Relaxed structures from a DFT study of N at the Σ5 (310)[001] symmetric tilt grain boundary in fcc Ir

They can include metastable forms and reference structures, such as a clean host or a free molecule. Learned potentials proposed many of the starting structures, and made any amorphous part.

A periodic cell (Ir176N), relaxed in r2SCAN with the first 24 atoms held:
177
Lattice="7.69 6.0794 0 -7.69 6.0794 0 0 0 27.5599" pbc="T T T"
Ir -0.961 2.527 0.591
Ir 2.884 2.526 0.591
Ir -0.961 8.606 0.591
Ir 2.884 8.606 0.591
Ir -6.729 6.672 1.089
Ir -2.884 6.672 1.089
Ir 0.961 6.672 1.089
Ir 4.806 6.672 1.089
Ir -4.806 4.866 1.811
Ir -0.961 4.866 1.811
Ir 2.884 4.866 1.811
Ir -0.961 10.945 1.811
Ir -0.961 1.826 25.749
Ir -4.806 7.905 25.749
Ir -0.961 7.905 25.749
Ir 2.884 7.905 25.749
Ir -2.884 3.633 26.471
Ir 0.961 3.632 26.471
Ir -2.884 9.712 26.471
Ir 0.961 9.712 26.471
Ir -4.806 5.566 26.968
Ir -0.961 5.566 26.968
Ir 2.884 5.566 26.968
Ir 6.729 5.566 26.968
Ir -2.883 3.023 2.311
Ir 0.962 3.023 2.311
Ir -2.883 9.102 2.311
Ir 0.962 9.102 2.312
Ir -0.962 1.228 2.91
Ir -4.806 7.309 2.908
Ir -0.961 7.307 2.91
Ir 2.884 7.308 2.911
Ir -6.731 5.457 3.537
Ir -2.885 5.457 3.537
Ir 0.96 5.459 3.535
Ir 4.805 5.459 3.535
Ir -0.963 3.647 4.185
Ir 2.882 3.647 4.181
Ir -0.964 9.726 4.185
Ir 2.881 9.727 4.185
Ir 0.963 1.836 4.749
Ir -2.887 7.916 4.749
Ir 0.961 7.917 4.75
Ir 4.805 7.917 4.75
Ir -4.807 6.087 5.353
Ir -0.962 6.089 5.353
Ir 2.883 6.088 5.352
Ir 6.728 6.09 5.352
Ir -2.884 4.274 5.972
Ir 0.96 4.277 5.969
Ir 4.805 4.277 5.969
Ir 0.958 10.354 5.972
Ir -0.963 2.436 6.6
Ir 2.882 2.439 6.593
Ir -0.963 8.516 6.599
Ir 2.882 8.512 6.599
Ir -6.732 6.722 7.169
Ir -2.884 6.723 7.169
Ir 0.956 6.719 7.168
Ir 4.805 6.718 7.168
Ir -4.808 4.884 7.79
Ir -0.963 4.879 7.797
Ir 2.882 4.882 7.792
Ir -0.964 10.959 7.797
Ir -2.884 3.069 8.415
Ir 0.964 3.07 8.402
Ir -2.891 9.149 8.404
Ir 0.955 9.149 8.416
Ir -0.97 1.245 9.018
Ir -4.81 7.32 9.01
Ir -0.959 7.324 9.017
Ir 2.88 7.317 9.02
Ir -6.738 5.513 9.578
Ir -2.88 5.512 9.578
Ir 0.963 5.509 9.59
Ir 4.801 5.51 9.589
Ir -0.963 3.701 10.239
Ir 2.881 3.684 10.225
Ir -0.965 9.782 10.239
Ir 2.881 9.762 10.17
Ir 0.963 1.854 10.842
Ir -2.894 7.933 10.842
Ir 0.954 7.911 10.847
Ir 4.805 7.911 10.847
Ir 2.879 6.116 11.449
Ir -4.811 6.165 11.442
Ir -0.96 6.124 11.457
Ir 6.718 6.125 11.458
Ir -2.897 4.309 12.011
Ir 0.957 4.288 11.973
Ir 4.801 4.288 11.973
Ir 0.964 10.387 12.01
Ir -0.978 2.491 12.657
Ir 2.88 2.517 12.692
Ir -0.952 8.571 12.656
Ir 2.877 8.556 12.742
N -4.808 4.538 12.912
Ir 0.969 6.626 13.192
Ir 4.791 6.626 13.192
Ir -6.784 6.698 13.193
Ir -2.835 6.698 13.193
Ir -2.812 3.469 14.419
Ir 0.961 3.515 14.373
Ir 0.885 9.549 14.42
Ir -2.887 9.594 14.373
Ir -4.81 5.399 14.738
Ir -0.957 5.446 14.87
Ir 2.881 5.442 14.873
Ir 6.719 5.447 14.87
Ir 0.955 1.172 15.614
Ir 0.95 7.234 15.618
Ir 4.81 7.233 15.618
Ir -2.885 7.253 15.613
Ir -0.94 3.008 16.131
Ir 2.88 3.015 16.107
Ir -0.989 9.088 16.131
Ir 2.881 9.07 16.12
Ir -2.889 4.815 16.706
Ir 0.963 4.811 16.705
Ir 4.798 4.811 16.705
Ir 0.959 10.894 16.706
Ir -4.808 6.664 17.314
Ir -0.968 6.664 17.339
Ir 2.881 6.666 17.335
Ir 6.73 6.663 17.339
Ir -2.885 2.404 17.978
Ir 0.97 2.399 17.982
Ir -2.894 8.478 17.983
Ir 0.96 8.484 17.978
Ir -4.809 4.221 18.538
Ir -0.966 4.222 18.547
Ir 2.881 4.218 18.548
Ir -0.962 10.301 18.547
Ir -6.725 6.052 19.149
Ir -2.893 6.051 19.148
Ir 0.958 6.051 19.151
Ir 4.804 6.051 19.151
Ir -0.961 1.789 19.767
Ir -4.807 7.875 19.791
Ir -0.964 7.869 19.768
Ir 2.883 7.87 19.767
Ir -2.886 3.636 20.391
Ir 0.956 3.636 20.391
Ir -2.882 9.716 20.391
Ir 0.96 9.715 20.392
Ir -4.807 5.433 20.963
Ir -0.963 5.434 20.966
Ir 2.883 5.432 20.964
Ir 6.729 5.434 20.966
Ir 0.957 1.198 21.592
Ir -2.883 7.277 21.592
Ir 0.959 7.277 21.589
Ir 4.804 7.277 21.589
Ir -0.963 3.016 22.209
Ir 2.884 3.015 22.207
Ir -0.96 9.096 22.209
Ir 2.884 9.096 22.207
Ir -2.884 4.849 22.81
Ir 0.96 4.85 22.81
Ir 4.807 4.85 22.81
Ir 0.961 10.929 22.81
Ir -4.808 6.663 23.379
Ir -0.962 6.665 23.379
Ir 2.882 6.664 23.377
Ir 6.726 6.664 23.379
Ir -2.885 2.399 24.023
Ir 0.96 2.4 24.024
Ir -2.883 8.48 24.025
Ir 0.962 8.479 24.023
Ir -4.805 4.254 24.649
Ir -0.961 4.255 24.65
Ir 2.884 4.253 24.644
Ir -0.96 10.335 24.65
Ir -6.728 6.051 25.248
Ir -2.883 6.051 25.247
Ir 0.963 6.051 25.247
Ir 4.806 6.051 25.247

A periodic cell (Ir175N), relaxed in r2SCAN with the first 24 atoms held:
176
Lattice="7.69 6.0794 0 -7.69 6.0794 0 0 0 27.5599" pbc="T T T"
Ir -0.961 2.527 0.591
Ir 2.884 2.526 0.591
Ir -0.961 8.606 0.591
Ir 2.884 8.606 0.591
Ir -6.729 6.672 1.089
Ir -2.884 6.672 1.089
Ir 0.961 6.672 1.089
Ir 4.806 6.672 1.089
Ir -4.806 4.866 1.811
Ir -0.961 4.866 1.811
Ir 2.884 4.866 1.811
Ir -0.961 10.945 1.811
Ir -0.961 1.826 25.749
Ir -4.806 7.905 25.749
Ir -0.961 7.905 25.749
Ir 2.884 7.905 25.749
Ir -2.884 3.633 26.471
Ir 0.961 3.632 26.471
Ir -2.884 9.712 26.471
Ir 0.961 9.712 26.471
Ir -4.806 5.566 26.968
Ir -0.961 5.566 26.968
Ir 2.884 5.566 26.968
Ir 6.729 5.566 26.968
Ir -2.883 3.005 2.325
Ir 0.96 3.008 2.322
Ir -2.884 9.089 2.318
Ir 0.961 9.089 2.32
Ir -0.963 1.208 2.928
Ir -4.806 7.294 2.916
Ir -0.962 7.293 2.917
Ir 2.879 7.291 2.918
Ir -6.73 5.435 3.545
Ir -2.886 5.435 3.546
Ir 0.957 5.435 3.546
Ir 4.802 5.436 3.553
Ir -0.967 3.617 4.194
Ir 2.88 3.623 4.191
Ir -0.966 9.703 4.195
Ir 2.881 9.699 4.192
Ir 0.966 1.805 4.768
Ir -2.885 7.885 4.765
Ir 0.954 7.883 4.764
Ir 4.795 7.88 4.79
Ir -4.808 6.049 5.364
Ir 2.874 6.049 5.37
Ir 6.722 6.047 5.375
Ir -0.966 6.05 5.366
Ir -2.89 4.228 5.985
Ir 0.957 4.231 5.984
Ir 4.799 4.224 5.998
Ir 0.954 10.309 5.987
Ir -0.953 2.391 6.622
Ir 2.893 2.388 6.617
Ir -0.97 8.464 6.624
Ir 2.859 8.469 6.62
Ir -6.731 6.662 7.183
Ir -2.889 6.667 7.194
Ir 0.948 6.664 7.193
Ir 4.788 6.66 7.212
Ir -4.817 4.82 7.808
Ir -0.971 4.829 7.812
Ir 2.883 4.817 7.825
Ir -0.974 10.89 7.815
Ir -2.89 3.006 8.422
Ir 0.957 2.996 8.414
Ir 0.929 9.076 8.441
Ir -2.887 9.088 8.471
Ir -0.967 1.155 9.032
Ir -4.804 7.249 9.032
Ir 2.867 7.24 9.037
Ir -0.97 7.258 9.068
Ir -6.771 5.403 9.591
Ir 0.948 5.436 9.604
Ir 4.812 5.398 9.626
Ir -2.888 5.452 9.61
Ir -0.966 3.593 10.228
Ir 2.866 9.676 10.217
Ir 2.891 3.611 10.265
Ir -1.033 9.711 10.51
Ir 0.961 1.75 10.857
Ir 4.8 7.783 10.878
Ir 0.942 7.851 10.898
Ir -2.917 7.883 10.98
Ir -4.837 6.028 11.413
Ir 2.885 6.022 11.421
Ir -0.969 6.024 11.476
Ir 6.742 6.066 11.466
Ir -2.901 4.142 11.915
Ir 0.977 4.165 11.931
Ir 1.025 10.288 11.982
N -1.972 9.125 12.277
Ir -0.978 2.397 12.717
Ir 2.823 2.364 12.723
Ir 2.885 8.433 12.711
Ir 4.8 6.398 13.139
Ir -3.011 6.38 13.19
Ir 1.05 6.437 13.172
Ir -6.718 6.561 13.19
Ir -0.973 8.007 13.6
Ir 4.751 3.796 13.979
Ir -2.881 3.621 14.353
Ir 0.956 3.612 14.364
Ir 1.006 9.735 14.376
Ir -0.951 5.528 14.845
Ir 6.75 5.57 14.829
Ir -4.815 5.534 14.909
Ir 2.89 5.521 14.864
Ir 4.814 7.346 15.523
Ir -2.87 7.387 15.505
Ir 0.966 7.361 15.525
Ir 0.962 1.268 15.574
Ir 2.93 3.119 16.007
Ir -0.97 9.236 16.041
Ir -0.96 3.109 16.081
Ir 2.899 9.184 16.09
Ir -2.873 4.922 16.689
Ir 0.966 4.915 16.68
Ir 4.82 4.904 16.655
Ir 0.958 11 16.703
Ir 6.729 6.744 17.296
Ir -4.784 6.774 17.286
Ir -0.957 6.762 17.292
Ir 2.897 6.75 17.288
Ir -2.878 2.492 17.928
Ir 0.984 2.498 17.932
Ir -2.874 8.575 17.926
Ir 0.95 8.574 17.927
Ir -4.799 4.302 18.52
Ir -0.954 4.296 18.519
Ir 2.892 4.298 18.501
Ir -0.966 10.376 18.52
Ir -6.73 6.128 19.131
Ir -2.878 6.132 19.119
Ir 0.966 6.127 19.114
Ir 4.814 6.124 19.115
Ir -0.947 1.862 19.731
Ir -4.797 7.94 19.736
Ir -0.958 7.939 19.736
Ir 2.877 7.94 19.727
Ir -2.881 3.693 20.363
Ir 0.97 3.697 20.366
Ir -2.881 9.774 20.365
Ir 0.962 9.777 20.365
Ir -4.801 5.491 20.939
Ir -0.955 5.489 20.939
Ir 2.886 5.492 20.932
Ir 6.731 5.495 20.947
Ir 0.969 1.25 21.57
Ir -2.88 7.326 21.569
Ir 0.962 7.327 21.567
Ir 4.81 7.326 21.558
Ir -0.955 3.058 22.187
Ir 2.889 3.061 22.191
Ir -0.958 9.137 22.188
Ir 2.888 9.139 22.186
Ir -2.881 4.884 22.791
Ir 0.966 4.885 22.793
Ir 4.81 4.886 22.79
Ir 0.963 10.965 22.793
Ir -4.805 6.697 23.363
Ir -0.96 6.696 23.363
Ir 2.885 6.696 23.357
Ir 6.73 6.696 23.363
Ir -2.882 2.423 24.013
Ir 0.963 2.425 24.017
Ir -2.882 8.503 24.014
Ir 0.964 8.502 24.013
Ir -4.804 4.271 24.639
Ir -0.959 4.272 24.638
Ir 2.887 4.273 24.64
Ir -0.959 10.35 24.64
Ir -6.727 6.063 25.236
Ir -2.882 6.063 25.238
Ir 0.964 6.065 25.238
Ir 4.808 6.065 25.236

A periodic cell (Ir176), relaxed in r2SCAN with the first 24 atoms held:
176
Lattice="7.69 6.0794 0 -7.69 6.0794 0 0 0 27.5599" pbc="T T T"
Ir -0.961 2.527 0.591
Ir 2.884 2.526 0.591
Ir -0.961 8.606 0.591
Ir 2.884 8.606 0.591
Ir -6.729 6.672 1.089
Ir -2.884 6.672 1.089
Ir 0.961 6.672 1.089
Ir 4.806 6.672 1.089
Ir -4.806 4.866 1.811
Ir -0.961 4.866 1.811
Ir 2.884 4.866 1.811
Ir -0.961 10.945 1.811
Ir -0.961 1.826 25.749
Ir -4.806 7.905 25.749
Ir -0.961 7.905 25.749
Ir 2.884 7.905 25.749
Ir -2.884 3.633 26.471
Ir 0.961 3.632 26.471
Ir -2.884 9.712 26.471
Ir 0.961 9.712 26.471
Ir -4.806 5.566 26.968
Ir -0.961 5.566 26.968
Ir 2.884 5.566 26.968
Ir 6.729 5.566 26.968
Ir -2.882 3.008 2.315
Ir 0.961 3.007 2.315
Ir -2.883 9.09 2.313
Ir 0.962 9.089 2.313
Ir -0.961 1.209 2.918
Ir -4.806 7.292 2.911
Ir -0.961 7.292 2.911
Ir 2.883 7.292 2.911
Ir -6.728 5.434 3.539
Ir -2.884 5.435 3.539
Ir 0.958 5.435 3.539
Ir 4.803 5.434 3.54
Ir -0.963 3.617 4.184
Ir 2.881 3.617 4.183
Ir -0.962 9.699 4.185
Ir 2.883 9.697 4.182
Ir 0.961 1.802 4.755
Ir -2.882 7.882 4.752
Ir 0.959 7.882 4.752
Ir 4.805 7.881 4.755
Ir -4.803 6.047 5.353
Ir -0.962 6.048 5.354
Ir 2.879 6.047 5.353
Ir 6.728 6.043 5.366
Ir -2.885 4.227 5.973
Ir 0.959 4.227 5.973
Ir 4.801 4.227 5.974
Ir 0.962 10.306 5.974
Ir -0.963 2.381 6.599
Ir 2.886 2.384 6.594
Ir -0.963 8.458 6.603
Ir 2.878 8.463 6.594
Ir -6.717 6.667 7.177
Ir -2.882 6.661 7.173
Ir 0.957 6.661 7.173
Ir 4.79 6.667 7.178
Ir -4.807 4.814 7.797
Ir -0.963 4.817 7.798
Ir 2.881 4.815 7.797
Ir -0.962 10.899 7.78
Ir -2.889 2.998 8.408
Ir 0.96 2.998 8.408
Ir -2.879 9.073 8.419
Ir 0.951 9.073 8.42
Ir -0.964 1.166 9.018
Ir -4.803 7.244 9.015
Ir 2.875 7.245 9.014
Ir -0.965 7.252 9.047
Ir -6.743 5.417 9.571
Ir -2.878 5.431 9.591
Ir 0.951 5.431 9.591
Ir 4.816 5.417 9.571
Ir -0.965 3.598 10.224
Ir 2.89 3.603 10.219
Ir 2.873 9.683 10.22
Ir -0.963 9.688 10.258
Ir 0.956 1.74 10.853
Ir -2.881 7.834 10.883
Ir 0.951 7.834 10.884
Ir 4.806 7.821 10.854
Ir -4.837 6.021 11.425
Ir 2.906 6.021 11.424
Ir -0.965 6.045 11.465
Ir 6.724 6.011 11.453
Ir -2.9 4.162 11.93
Ir 0.965 4.161 11.929
Ir 4.796 4.178 11.957
Ir 0.962 10.257 11.958
Ir -0.964 2.385 12.686
Ir 2.883 2.372 12.69
Ir 2.878 8.45 12.69
Ir -2.989 6.432 13.171
Ir 1.063 6.429 13.171
Ir -6.737 6.536 13.188
Ir 4.809 6.534 13.188
Ir -0.962 7.967 13.72
Ir -2.886 3.596 14.36
Ir 0.963 3.595 14.359
Ir 1.008 9.749 14.368
Ir -2.932 9.75 14.367
Ir -0.963 5.512 14.847
Ir -4.804 5.545 14.911
Ir 2.877 5.545 14.913
Ir 6.727 5.57 14.876
Ir -2.879 7.378 15.524
Ir 0.95 7.377 15.524
Ir 0.958 1.263 15.583
Ir 4.804 7.342 15.582
Ir -0.963 3.11 16.09
Ir 2.87 3.109 16.105
Ir -0.964 9.238 16.084
Ir 2.893 9.188 16.106
Ir -2.882 4.908 16.696
Ir 0.954 4.908 16.697
Ir 4.805 4.915 16.72
Ir 0.959 10.995 16.719
Ir 6.727 6.74 17.332
Ir -4.798 6.759 17.311
Ir -0.963 6.755 17.318
Ir 2.872 6.758 17.311
Ir -2.883 2.489 17.96
Ir 0.96 2.49 17.961
Ir -2.88 8.566 17.959
Ir 0.958 8.566 17.959
Ir -4.804 4.301 18.537
Ir -0.963 4.294 18.532
Ir 2.879 4.3 18.537
Ir -0.963 10.371 18.553
Ir -2.882 6.126 19.132
Ir 0.955 6.126 19.132
Ir -6.737 6.124 19.154
Ir 4.811 6.124 19.154
Ir -0.961 1.859 19.759
Ir -4.804 7.935 19.753
Ir -0.962 7.935 19.754
Ir 2.88 7.935 19.753
Ir -2.886 3.693 20.383
Ir 0.961 3.693 20.384
Ir -2.886 9.774 20.383
Ir 0.961 9.773 20.383
Ir -4.804 5.489 20.954
Ir -0.962 5.484 20.953
Ir 2.881 5.488 20.953
Ir 6.728 5.495 20.969
Ir 0.965 1.249 21.585
Ir -2.884 7.322 21.581
Ir 0.96 7.323 21.581
Ir 4.802 7.328 21.585
Ir -0.96 3.057 22.203
Ir 2.885 3.059 22.203
Ir -0.96 9.134 22.199
Ir 2.884 9.139 22.203
Ir -2.883 4.884 22.804
Ir 0.962 4.884 22.804
Ir 4.808 4.884 22.804
Ir 0.96 10.964 22.804
Ir -4.807 6.694 23.372
Ir -0.962 6.694 23.37
Ir 2.883 6.694 23.371
Ir 6.727 6.695 23.376
Ir -2.884 2.425 24.024
Ir 0.961 2.425 24.025
Ir -2.884 8.502 24.02
Ir 0.961 8.502 24.02
Ir -4.805 4.271 24.647
Ir -0.961 4.272 24.646
Ir 2.885 4.272 24.648
Ir -0.96 10.349 24.647
Ir -6.727 6.063 25.245
Ir -2.883 6.065 25.244
Ir 0.962 6.065 25.245
Ir 4.807 6.064 25.245

A slab (Ir176N), relaxed in r2SCAN with the first 24 atoms held:
177
Lattice="7.69 6.0794 0 -7.69 6.0794 0 0 0 39.18" pbc="T T F"
Ir -0.961 1.838 17.777
Ir -4.806 7.916 17.777
Ir -0.96 7.917 17.777
Ir 2.884 7.917 17.777
Ir -2.883 3.642 18.5
Ir 0.962 3.641 18.5
Ir -2.883 9.721 18.5
Ir 0.962 9.721 18.5
Ir -4.806 5.579 18.999
Ir -0.961 5.579 18.999
Ir 2.884 5.579 18.999
Ir 6.73 5.579 18.999
Ir -0.961 2.539 20.18
Ir 2.884 2.539 20.18
Ir -0.96 8.618 20.18
Ir 2.884 8.618 20.18
Ir -6.728 6.681 20.678
Ir -2.883 6.681 20.678
Ir 0.962 6.681 20.678
Ir 4.807 6.681 20.678
Ir -4.806 4.878 21.401
Ir -0.961 4.878 21.401
Ir 2.884 4.877 21.401
Ir -0.96 10.957 21.401
N -0.965 4.05 5.685
Ir -2.746 3.663 6.412
Ir 0.82 3.668 6.41
Ir -2.894 9.74 6.49
Ir 0.966 9.741 6.49
Ir -4.78 5.433 7.021
Ir 2.854 5.435 7.021
Ir 6.725 5.443 7.028
Ir -0.964 5.554 6.965
Ir 0.957 1.197 7.569
Ir -2.89 7.31 7.559
Ir 0.962 7.309 7.56
Ir 4.804 7.277 7.567
Ir 2.827 3.031 8.029
Ir 2.933 9.112 8.035
Ir -0.964 9.115 8.093
Ir -0.962 3.014 8.217
Ir 4.792 4.893 8.75
Ir 0.974 10.973 8.748
Ir -2.891 4.91 8.775
Ir 0.965 4.91 8.775
Ir -4.802 6.745 9.342
Ir 2.878 6.745 9.342
Ir -0.962 6.731 9.357
Ir 6.728 6.72 9.362
Ir -2.886 2.438 9.962
Ir 0.962 2.438 9.964
Ir -2.876 8.523 9.969
Ir 0.953 8.524 9.969
Ir -4.803 4.252 10.552
Ir -0.963 4.268 10.574
Ir 2.878 4.253 10.552
Ir -0.963 10.351 10.554
Ir -6.722 6.089 11.165
Ir -2.881 6.095 11.166
Ir 0.956 6.095 11.166
Ir 4.797 6.091 11.165
Ir -0.963 1.83 11.802
Ir -4.801 7.912 11.793
Ir -0.962 7.919 11.803
Ir 2.875 7.913 11.793
Ir -2.886 3.652 12.398
Ir 0.962 3.653 12.398
Ir -2.888 9.74 12.39
Ir 0.963 9.74 12.39
Ir -4.805 5.468 12.981
Ir -0.961 5.463 12.988
Ir 2.882 5.468 12.98
Ir 6.728 5.465 12.983
Ir 0.962 1.228 13.615
Ir -2.878 7.308 13.613
Ir 0.953 7.307 13.613
Ir 4.803 7.308 13.616
Ir -0.961 3.044 14.232
Ir 2.886 3.043 14.229
Ir -0.962 9.125 14.233
Ir 2.881 9.123 14.229
Ir -2.885 4.871 14.826
Ir 0.96 4.872 14.826
Ir 4.805 4.874 14.826
Ir 0.96 10.952 14.825
Ir -4.805 6.684 15.397
Ir -0.961 6.687 15.403
Ir 2.882 6.684 15.397
Ir 6.728 6.686 15.397
Ir -2.885 2.422 16.05
Ir 0.962 2.422 16.049
Ir -2.884 8.502 16.051
Ir 0.962 8.502 16.052
Ir -4.807 4.273 16.671
Ir -0.961 4.272 16.675
Ir 2.885 4.273 16.672
Ir -0.961 10.352 16.672
Ir -6.728 6.067 17.275
Ir -2.884 6.067 17.274
Ir 0.961 6.066 17.274
Ir 4.807 6.066 17.275
Ir -2.883 3.026 21.904
Ir 0.961 3.026 21.904
Ir -2.883 9.106 21.903
Ir 0.962 9.106 21.904
Ir -0.961 1.233 22.506
Ir -4.805 7.313 22.506
Ir -0.96 7.313 22.506
Ir 2.884 7.313 22.507
Ir -6.729 5.462 23.127
Ir -2.884 5.462 23.127
Ir 0.961 5.462 23.127
Ir 4.806 5.462 23.127
Ir -0.961 3.646 23.781
Ir 2.884 3.646 23.781
Ir -0.961 9.726 23.781
Ir 2.884 9.726 23.781
Ir 0.96 1.833 24.352
Ir -2.885 7.912 24.352
Ir 0.96 7.912 24.352
Ir 4.805 7.912 24.352
Ir -4.807 6.084 24.948
Ir -0.962 6.084 24.948
Ir 2.883 6.084 24.948
Ir 6.728 6.084 24.948
Ir -2.885 4.27 25.563
Ir 0.96 4.27 25.563
Ir 4.805 4.27 25.563
Ir 0.96 10.349 25.563
Ir -0.961 2.427 26.195
Ir 2.884 2.427 26.195
Ir -0.961 8.506 26.195
Ir 2.883 8.506 26.195
Ir -6.73 6.695 26.785
Ir -2.885 6.695 26.785
Ir 0.96 6.695 26.785
Ir 4.805 6.695 26.785
Ir -4.808 4.873 27.383
Ir -0.963 4.873 27.383
Ir 2.882 4.873 27.383
Ir -0.963 10.953 27.383
Ir -2.885 3.053 28.012
Ir 0.96 3.053 28.012
Ir -2.885 9.132 28.012
Ir 0.96 9.132 28.012
Ir -0.962 1.223 28.615
Ir -4.807 7.302 28.615
Ir -0.962 7.302 28.615
Ir 2.883 7.302 28.615
Ir -6.73 5.48 29.218
Ir -2.885 5.48 29.218
Ir 0.96 5.48 29.218
Ir 4.805 5.48 29.218
Ir -0.962 3.697 29.823
Ir 2.883 3.697 29.823
Ir -0.962 9.776 29.823
Ir 2.883 9.776 29.823
Ir 0.96 1.86 30.419
Ir -2.885 7.94 30.419
Ir 0.96 7.94 30.419
Ir 4.805 7.94 30.419
Ir -4.81 6.066 31.09
Ir -0.965 6.066 31.09
Ir 2.88 6.066 31.09
Ir 6.725 6.066 31.09
Ir -2.886 4.254 31.62
Ir 0.959 4.254 31.62
Ir 4.804 4.254 31.62
Ir 0.959 10.333 31.62
Ir -0.965 2.406 32.149
Ir 2.88 2.406 32.149
Ir -0.965 8.485 32.149
Ir 2.88 8.485 32.149
Ir -6.733 6.712 32.688
Ir -2.888 6.712 32.688
Ir 0.957 6.712 32.688
Ir 4.802 6.712 32.688

A slab (Ir175N), relaxed in r2SCAN with the first 24 atoms held:
176
Lattice="7.69 6.0794 0 -7.69 6.0794 0 0 0 39.18" pbc="T T F"
Ir -0.961 1.838 17.777
Ir -4.806 7.916 17.777
Ir -0.96 7.917 17.777
Ir 2.884 7.917 17.777
Ir -2.883 3.642 18.5
Ir 0.962 3.641 18.5
Ir -2.883 9.721 18.5
Ir 0.962 9.721 18.5
Ir -4.806 5.579 18.999
Ir -0.961 5.579 18.999
Ir 2.884 5.579 18.999
Ir 6.73 5.579 18.999
Ir -0.961 2.539 20.18
Ir 2.884 2.539 20.18
Ir -0.96 8.618 20.18
Ir 2.884 8.618 20.18
Ir -6.728 6.681 20.678
Ir -2.883 6.681 20.678
Ir 0.962 6.681 20.678
Ir 4.807 6.681 20.678
Ir -4.806 4.878 21.401
Ir -0.961 4.878 21.401
Ir 2.884 4.877 21.401
Ir -0.96 10.957 21.401
Ir -2.888 3.672 6.49
Ir 0.958 3.672 6.49
Ir -2.888 9.751 6.49
Ir 0.957 9.751 6.49
Ir -4.81 5.445 7.029
Ir -0.965 5.445 7.029
Ir 2.88 5.445 7.029
Ir 6.725 5.445 7.029
Ir 0.959 1.213 7.558
Ir -2.886 7.293 7.558
Ir 0.959 7.293 7.558
Ir 4.804 7.293 7.558
Ir -0.964 3.026 8.088
Ir 2.88 3.026 8.088
Ir -0.965 9.105 8.088
Ir 2.88 9.105 8.088
Ir -2.885 4.899 8.759
Ir 0.96 4.899 8.759
Ir 4.805 4.899 8.759
Ir 0.96 10.979 8.759
Ir -4.807 6.736 9.355
Ir -0.962 6.736 9.354
Ir 2.883 6.736 9.355
Ir 6.728 6.736 9.354
Ir -2.884 2.439 9.96
Ir 0.96 2.439 9.96
Ir -2.885 8.519 9.96
Ir 0.96 8.519 9.96
Ir -4.807 4.262 10.563
Ir -0.962 4.262 10.563
Ir 2.883 4.262 10.563
Ir -0.962 10.341 10.563
Ir -6.73 6.092 11.166
Ir -2.885 6.092 11.166
Ir 0.96 6.092 11.166
Ir 4.805 6.092 11.166
Ir -0.963 1.833 11.795
Ir -4.808 7.912 11.796
Ir -0.963 7.912 11.796
Ir 2.882 7.912 11.796
Ir -2.885 3.655 12.393
Ir 0.96 3.655 12.393
Ir -2.885 9.735 12.393
Ir 0.96 9.735 12.393
Ir -4.806 5.466 12.983
Ir -0.961 5.466 12.983
Ir 2.884 5.466 12.983
Ir 6.729 5.466 12.983
Ir 0.96 1.23 13.615
Ir -2.885 7.309 13.616
Ir 0.961 7.309 13.616
Ir 4.806 7.309 13.616
Ir -0.962 3.044 14.23
Ir 2.883 3.044 14.23
Ir -0.962 9.123 14.23
Ir 2.883 9.123 14.23
Ir -2.885 4.872 14.826
Ir 0.96 4.872 14.826
Ir 4.805 4.872 14.827
Ir 0.96 10.951 14.826
Ir -4.806 6.686 15.397
Ir -0.961 6.686 15.398
Ir 2.884 6.685 15.398
Ir 6.729 6.686 15.398
Ir -2.884 2.422 16.051
Ir 0.961 2.422 16.051
Ir -2.884 8.501 16.051
Ir 0.961 8.502 16.051
Ir -4.805 4.273 16.672
Ir -0.96 4.273 16.672
Ir 2.885 4.273 16.672
Ir -0.961 10.353 16.672
Ir -6.728 6.066 17.274
Ir -2.883 6.066 17.275
Ir 0.961 6.066 17.274
Ir 4.807 6.067 17.275
Ir -2.884 3.027 21.903
Ir 0.962 3.028 21.903
Ir -2.883 9.107 21.908
Ir 0.962 9.105 21.907
Ir -0.964 1.232 22.504
Ir -4.806 7.313 22.504
Ir -0.962 7.313 22.505
Ir 2.886 7.312 22.504
Ir -6.73 5.463 23.128
Ir -2.884 5.463 23.125
Ir 0.962 5.462 23.126
Ir 4.805 5.456 23.136
Ir -0.963 3.648 23.777
Ir 2.881 3.646 23.781
Ir -0.96 9.726 23.784
Ir 2.884 9.724 23.779
Ir 0.96 1.832 24.349
Ir -2.885 7.914 24.352
Ir 0.957 7.91 24.357
Ir 4.805 7.909 24.352
Ir -4.808 6.086 24.944
Ir -0.961 6.084 24.947
Ir 2.88 6.082 24.949
Ir 6.727 6.085 24.944
Ir -2.886 4.27 25.557
Ir 0.958 4.267 25.558
Ir 4.8 4.264 25.586
Ir 0.962 10.347 25.562
Ir -0.962 2.427 26.187
Ir 2.885 2.424 26.199
Ir -0.96 8.503 26.197
Ir 2.885 8.509 26.195
Ir -6.726 6.699 26.777
Ir -2.882 6.694 26.785
Ir 0.955 6.695 26.785
Ir 4.798 6.698 26.778
Ir -4.8 4.873 27.378
Ir -0.963 4.875 27.383
Ir 2.865 4.867 27.406
Ir -0.961 10.963 27.398
Ir -2.88 3.057 28.006
Ir 0.962 3.055 28.012
Ir -2.875 9.124 27.998
Ir 0.953 9.134 28.011
Ir -0.95 1.226 28.602
Ir -4.795 7.295 28.616
Ir -0.959 7.294 28.646
Ir 2.863 7.307 28.612
Ir -6.723 5.473 29.204
Ir -2.868 5.5 29.249
Ir 0.958 5.485 29.227
Ir 4.788 5.487 29.206
Ir -0.963 3.691 29.813
Ir 2.879 3.685 29.832
Ir -0.976 9.773 29.805
Ir 2.885 9.773 29.812
Ir 0.961 1.836 30.382
Ir 0.951 7.947 30.414
Ir 4.81 7.921 30.39
Ir -2.879 7.899 30.482
Ir -4.767 6.072 31.079
Ir 2.875 6.088 31.052
Ir 6.717 6.051 31.06
Ir -1.076 6.103 31.153
Ir -2.893 4.196 31.555
Ir 4.782 4.231 31.63
Ir 0.988 10.362 31.612
Ir 1.017 4.168 31.703
Ir -0.975 2.356 32.127
Ir 2.854 2.394 32.123
Ir -0.99 8.668 32.149
Ir 2.917 8.503 32.154
N 0.186 5.53 32.682
Ir -6.715 6.703 32.655
Ir 4.8 6.674 32.666
Ir 0.89 7.224 32.927
